Relaxed surfaces of LaTh2C6 (C2/c)

Miller indices refer to the conventional cell with roughly a = 6.8 Å, b = 4.3 Å, c = 20.5 Å, beta = 103.1°. A slab's termination, or an adsorbate's site, needn't be the most stable one. Unless it was free, the lattice is the bulk crystal's, which may come from another functional.

A (113) slab (48 C, 8 La and 16 Th atoms), relaxed in r2SCAN:
72
Lattice="3.9949 0 0 1.3038 24.2486 0 0 0 26.0479" pbc="T T F"
C 2.973 17.363 7.975
C 4.301 9.303 8.069
C 0.615 0.55 8.249
Th 4.148 23.021 8.29
C 2.026 21.446 8.393
C 1.52 1.405 8.49
C 1.34 4.933 8.497
C 0.359 5.78 8.464
Th 2.46 7.404 8.574
C 3.201 13.476 8.605
La 1.292 15.164 8.551
C 3.049 20.625 8.595
La 3.252 3.239 8.747
C 4.177 12.631 8.759
Th 4.948 19.099 8.869
Th 2.083 11.064 9.037
C 3.169 17.153 9.237
C 4.277 9.196 9.39
C 4.493 23.207 10.61
C 2.495 7.179 10.906
C 1.448 15.246 10.993
Th 2.696 21.278 11.309
La 1.172 0.922 11.357
C 3.356 2.672 11.382
C 2.439 3.612 11.397
Th 0.643 5.294 11.416
C 4.535 19.659 11.432
C 1.498 18.727 11.545
La 3.666 13.244 11.627
C 1.528 11.532 11.694
Th 3.342 17.126 11.73
Th 4.317 9.008 11.828
C 2.477 10.634 11.766
C 4.647 23.172 11.918
C 2.503 7.079 12.234
C 1.563 15.221 12.29
C 0.609 5.066 13.814
C 2.853 21.173 13.758
C 3.764 13.222 14.13
Th 2.79 3.137 14.22
C 0.635 1.512 14.282
Th 1.074 19.268 14.318
C 1.584 0.614 14.354
La 4.745 23.149 14.421
C 2.918 17.667 14.503
Th 2.469 6.851 14.632
C 3.876 16.735 14.616
C 0.673 8.533 14.651
C 3.751 9.473 14.666
La 1.94 11.223 14.691
Th 1.72 15.116 14.739
C 0.618 4.966 15.142
C 2.968 21.147 15.055
C 3.918 13.187 15.438
C 2.83 2.949 16.658
C 1.247 19.241 16.811
Th 1.029 1.081 17.011
Th 3.463 17.295 17.179
La 3.855 8.906 17.301
C 4.234 23.763 17.289
C 5.21 22.918 17.443
Th 0.653 4.741 17.474
C 1.367 15.769 17.453
La 3.124 21.23 17.497
C 2.753 6.365 17.584
C 1.772 7.213 17.551
C 1.592 10.74 17.558
C 2.39 14.948 17.655
C 2.498 11.595 17.799
Th 4.263 13.373 17.758
C 2.807 2.843 17.979
C 1.443 19.031 18.073

A (10-3) slab (48 C, 8 La and 16 Th atoms), relaxed in r2SCAN:
72
Lattice="4.2857 0 0 0 25.2497 0 0 0 23.8351" pbc="T T F"
C 1.551 1.448 7.829
C 1.581 5.035 7.768
C 0.598 5.859 7.771
C 0.592 14.073 7.829
C 0.562 17.66 7.768
C 1.545 18.484 7.771
C 0.56 0.617 7.919
C 0.528 9.148 7.921
C 1.564 9.957 7.887
C 1.583 13.242 7.919
C 1.614 21.773 7.921
C 0.579 22.582 7.887
La 3.462 3.179 7.962
La 2.966 15.803 7.962
Th 2.944 7.526 8.067
Th 3.443 11.572 8.099
Th 3.484 20.151 8.067
Th 2.985 24.197 8.099
C 3.694 3.511 10.523
C 3.688 7 10.524
C 2.679 7.861 10.545
C 3.701 12.009 10.549
C 2.735 16.136 10.523
C 2.74 19.625 10.524
C 3.75 20.486 10.545
C 2.727 24.633 10.549
C 2.707 2.651 10.559
La 1.224 5.292 10.632
C 2.671 11.134 10.589
C 3.722 15.276 10.559
La 0.919 17.917 10.632
C 3.757 23.759 10.589
Th 0.899 0.993 10.654
Th 0.89 9.52 10.652
Th 1.244 13.617 10.654
Th 1.253 22.145 10.652
C 0.529 1.491 13.246
Th 3.033 3.105 13.183
La 3.366 7.333 13.203
Th 3.042 11.632 13.181
C 1.614 14.116 13.246
Th 3.396 15.73 13.183
La 3.062 19.957 13.203
Th 3.387 24.257 13.181
C 1.559 0.616 13.286
C 0.536 4.763 13.291
C 1.545 5.625 13.311
C 1.551 9.114 13.312
C 0.564 9.974 13.277
C 0.584 13.241 13.286
C 1.607 17.388 13.291
C 0.597 18.25 13.311
C 0.592 21.739 13.312
C 1.579 22.599 13.277
Th 1.301 1.053 15.737
Th 0.842 13.678 15.737
Th 0.802 5.098 15.768
Th 1.341 17.723 15.768
C 3.706 2.668 15.948
C 2.671 3.477 15.914
La 1.32 9.446 15.874
C 2.703 12.008 15.916
C 2.722 15.293 15.948
C 3.757 16.102 15.914
La 0.823 22.071 15.874
C 3.726 24.633 15.916
C 3.693 11.177 16.007
C 2.735 23.802 16.007
C 2.741 6.766 16.064
C 3.724 7.59 16.067
C 3.688 19.391 16.064
C 2.705 20.215 16.067

A (10-4) slab (60 C, 10 La and 20 Th atoms), relaxed in r2SCAN:
90
Lattice="4.2857 0 0 0 29.8099 0 0 0 27.022" pbc="T T F"
C 0.528 19.128 7.55
La 0.819 6.815 8.026
C 2.754 5.401 8.19
C 3.799 4.612 8.413
C 0.87 19.946 8.443
Th 2.936 17.926 8.693
Th 1.389 3.129 8.884
C 0.552 16.39 8.891
C 3.775 1.491 9.001
C 1.611 15.611 9.028
C 2.722 0.733 9.174
C 1.573 12.432 9.442
Th 3.511 14.107 9.43
C 0.556 11.667 9.579
C 2.775 27.343 9.596
Th 0.829 28.985 9.596
C 3.783 26.559 9.73
La 2.946 9.934 10.081
La 1.406 24.844 10.211
C 0.572 8.212 10.282
C 3.748 23.16 10.415
C 1.538 7.347 10.539
C 2.748 22.385 10.649
Th 0.881 20.728 10.869
Th 3.327 5.669 10.964
C 2.737 19.094 11.004
C 1.557 4.046 11.248
C 3.738 18.223 11.214
C 0.537 3.207 11.456
Th 1.222 16.588 11.611
Th 3.045 1.605 11.788
C 3.731 14.939 11.819
C 2.722 14.097 11.953
C 0.564 29.795 11.974
C 1.579 28.947 12.105
La 0.9 12.424 12.357
C 2.732 10.662 12.547
La 3.399 27.283 12.511
C 3.729 9.839 12.745
C 1.577 25.524 12.733
C 0.579 24.693 12.913
Th 1.247 8.216 13.097
Th 3.02 23.109 13.283
C 3.716 6.629 13.408
C 0.548 21.511 13.458
C 2.712 5.772 13.614
C 1.595 20.7 13.565
Th 3.409 19.102 13.739
Th 0.896 4.185 13.925
C 1.564 17.517 14.109
C 2.7 2.562 14.277
C 0.566 16.686 14.289
C 3.697 1.739 14.475
La 3.03 14.928 14.511
La 1.243 29.787 14.665
C 0.564 13.263 14.917
C 1.578 12.416 15.048
C 3.707 28.114 15.069
Th 3.384 10.795 15.234
C 2.698 27.272 15.203
Th 0.921 25.623 15.411
C 1.606 9.194 15.566
C 0.586 8.355 15.774
C 2.69 23.988 15.808
C 3.692 23.117 16.018
Th 3.102 6.732 16.058
Th 1.261 21.482 16.153
C 3.681 19.826 16.373
C 0.604 5.053 16.483
C 2.681 19.051 16.607
C 1.571 4.189 16.74
La 0.736 17.366 16.811
La 3.483 2.467 16.941
C 2.645 15.652 17.292
C 1.587 0.734 17.443
Th 1.314 13.226 17.426
C 3.654 14.868 17.426
Th 2.918 28.104 17.592
C 0.569 29.778 17.58
C 3.707 11.668 17.848
C 2.654 10.91 18.021
C 0.532 26.6 17.994
Th 0.754 9.271 18.138
C 1.591 25.82 18.131
Th 3.493 24.284 18.329
C 2.63 7.789 18.609
C 1.273 22.265 18.579
C 3.675 7 18.832
La 1.324 5.586 18.996
C 1.615 23.083 19.472

A (112) slab (48 C, 8 La and 16 Th atoms), relaxed in r2SCAN with the first 29 atoms held:
72
Lattice="3.9949 0 0 -0.3922 22.4332 0 0 0 29.1175" pbc="T T F"
C 1.154 20.702 12.119
C 0.682 2.937 12.199
C 1.618 2.06 12.402
C 0.769 6.487 12.383
La 3.48 0.346 12.68
Th 3.334 18.847 12.903
C 1.177 17.284 13.236
C 2.051 12.84 13.29
C 1.272 20.846 13.404
C 2.146 16.401 13.458
Th -0.011 14.839 13.79
La 0.235 10.906 14.014
C 2.946 4.765 14.31
C 2.097 9.192 14.292
C 3.033 8.315 14.495
C 2.169 12.984 14.575
Th 0.884 6.693 14.807
Th 1.135 2.962 15.132
C 2.981 1.339 15.444
C 3.452 19.104 15.364
C 3.917 0.463 15.647
C 3.068 4.89 15.629
La 1.392 21.182 15.925
Th 1.638 17.249 16.149
C 0.355 11.242 16.535
C 3.476 15.687 16.481
C 3.57 19.248 16.649
C 0.45 14.804 16.703
Th 2.288 13.241 17.036
C 2.465 7.41 7.87
Th 0.525 5.989 8.721
C 2.733 22.05 8.886
C 2.387 4.345 9.003
C 2.529 7.964 9.004
C 3.363 3.508 9.191
La 1.265 1.922 9.592
Th 0.932 20.305 9.785
C 3.647 14.607 10.04
C 2.799 18.768 10.033
C 2.996 22.412 10.086
C -0.192 17.933 10.274
Th 1.678 16.441 10.713
La 1.88 12.491 10.845
C 0.663 6.374 11.038
C 3.753 10.803 11.118
C 0.703 9.943 11.297
C -0.162 14.558 11.32
Th 2.58 8.314 11.51
Th 2.847 4.584 11.888
La 2.517 9.324 17.26
C 1.236 3.088 17.555
C 0.373 7.589 17.56
C 1.3 6.685 17.74
C 0.471 11.374 17.839
Th 3.124 5.028 18.059
Th 3.409 1.309 18.223
C 1.779 17.535 18.62
C 0.902 22.169 18.646
C 1.308 3.188 18.919
C 1.857 21.316 18.856
La -0.266 19.611 19.082
Th -0.064 15.649 19.221
C 1.805 14.16 19.669
C 2.59 9.646 19.885
C 2.808 13.324 19.912
C 1.944 17.507 19.903
Th 0.679 11.787 20.158
La 0.696 7.639 20.337
C 2.578 6.096 20.699
C 3.599 5.263 20.921
Th 1.457 3.841 21.14
C 2.861 10.042 21.068

A (110) slab (36 C, 6 La and 12 Th atoms), relaxed in r2SCAN with the first 24 atoms held:
54
Lattice="3.9949 0 0 0.2106 20.3039 0 0 0 26.2692" pbc="T T F"
C 1.061 3.097 11.241
C 2.465 9.946 11.278
C 3.865 16.802 11.278
Th 3.123 1.043 11.405
Th 0.533 7.96 11.424
La 1.931 14.654 11.411
C 2.378 6.522 12.238
C 3.793 13.119 12.222
C 1.177 19.973 12.22
C 3.314 5.757 12.711
C 0.734 12.353 12.695
C 2.146 19.207 12.712
La 1.182 4.222 13.522
Th 2.58 10.915 13.509
Th 3.984 17.833 13.527
C 3.242 2.074 13.655
C 0.647 8.93 13.655
C 2.051 15.779 13.692
C 3.36 2.621 14.826
C 0.769 9.47 14.864
C 2.169 16.326 14.864
Th 1.427 0.567 14.991
Th 2.831 7.484 15.009
La 0.235 14.178 14.996
Th 0.716 1.126 8.113
Th 2.181 8.166 8.086
La 3.543 14.808 8.072
C 2.596 0.016 8.779
C 4.031 6.89 8.763
C 1.435 13.507 8.78
C 1.051 6.166 9.219
C 2.431 12.762 9.23
C 3.846 19.586 9.309
C 0.974 2.545 10.041
C 2.38 9.417 10.027
La 2.929 4.777 10.057
Th 0.32 11.447 10.053
C 3.786 16.268 10.07
Th 1.735 18.353 10.12
C 0.712 6.017 15.743
C 2.126 12.641 15.708
C 3.503 19.49 15.71
C 1.659 5.276 16.186
C 3.075 11.926 16.195
C 0.509 18.773 16.167
Th 0.946 10.468 17.009
Th 2.378 17.438 17.031
La 3.547 3.773 17.137
C 1.511 1.626 17.274
C 2.926 8.537 17.299
C 0.323 15.373 17.334
C 1.601 2.478 18.192
C 2.992 9.382 18.237
C 0.458 16.284 18.193

A (10-4) slab (60 C, 10 La and 20 Th atoms), relaxed in r2SCAN with the first 34 atoms held:
90
Lattice="4.2857 0 0 0 29.8099 0 0 0 26.6748" pbc="T T F"
C 0.563 13.242 11.321
C 3.723 28.147 11.321
Th 3.029 11.641 11.558
Th 1.257 26.546 11.558
C 0.574 9.997 11.839
C 3.712 24.902 11.839
C 1.556 9.169 12.026
C 2.729 24.074 12.026
La 3.405 7.452 12.373
La 0.881 22.357 12.373
C 1.556 5.736 12.72
C 2.729 20.641 12.72
C 0.574 4.908 12.907
C 3.712 19.813 12.907
Th 3.029 3.263 13.188
Th 1.257 18.168 13.188
C 0.563 1.663 13.424
C 3.723 16.568 13.424
C 1.58 0.824 13.598
C 2.706 15.729 13.598
Th 0.886 14.128 13.834
Th 3.4 29.033 13.834
C 2.716 12.484 14.115
C 1.569 27.389 14.115
C 3.699 11.656 14.302
C 0.587 26.561 14.302
La 1.262 9.939 14.649
La 3.024 24.844 14.649
C 3.699 8.223 14.996
C 0.587 23.128 14.996
C 2.716 7.395 15.183
C 1.569 22.3 15.183
Th 0.886 5.751 15.464
Th 3.4 20.655 15.464
La 3.469 2.024 8.047
La 0.816 16.929 8.047
C 1.538 0.601 8.157
C 2.748 15.505 8.157
C 3.789 14.702 8.344
C 0.497 29.607 8.344
C 3.771 11.53 8.828
Th 1.372 13.2 8.763
C 0.514 26.435 8.828
Th 2.914 28.105 8.763
C 2.723 10.755 8.985
C 1.563 25.66 8.985
Th 0.83 9.2 9.434
Th 3.456 24.105 9.434
C 2.758 7.563 9.499
C 1.528 22.468 9.499
C 3.77 6.778 9.649
C 0.516 21.683 9.649
La 1.358 5.062 10.186
La 2.928 19.967 10.186
C 3.722 3.346 10.364
C 0.563 18.251 10.364
C 2.74 2.49 10.585
C 1.546 17.395 10.585
Th 0.938 0.804 10.929
Th 3.348 15.709 10.929
C 1.581 14.088 11.15
C 2.705 28.993 11.15
C 2.703 4.124 15.768
C 1.582 19.029 15.768
C 3.752 3.312 16
C 0.533 18.217 16
Th 1.347 1.675 16.151
Th 2.939 16.579 16.151
C 3.757 0.012 16.43
C 0.529 14.917 16.43
C 1.521 14.119 16.633
C 2.765 29.024 16.633
La 3.455 12.428 16.834
La 0.831 27.333 16.834
C 1.549 10.697 17.355
C 2.737 25.602 17.355
C 0.536 9.924 17.521
C 3.749 24.829 17.521
Th 2.879 8.251 17.578
Th 1.407 23.156 17.578
C 0.458 6.734 17.994
C 3.828 21.639 17.994
C 1.521 5.962 18.138
C 2.764 20.867 18.138
Th 3.379 4.393 18.342
Th 0.906 19.298 18.342
C 1.499 2.508 18.574
C 2.787 17.413 18.574
C 1.05 3.221 19.513
C 3.236 18.126 19.513
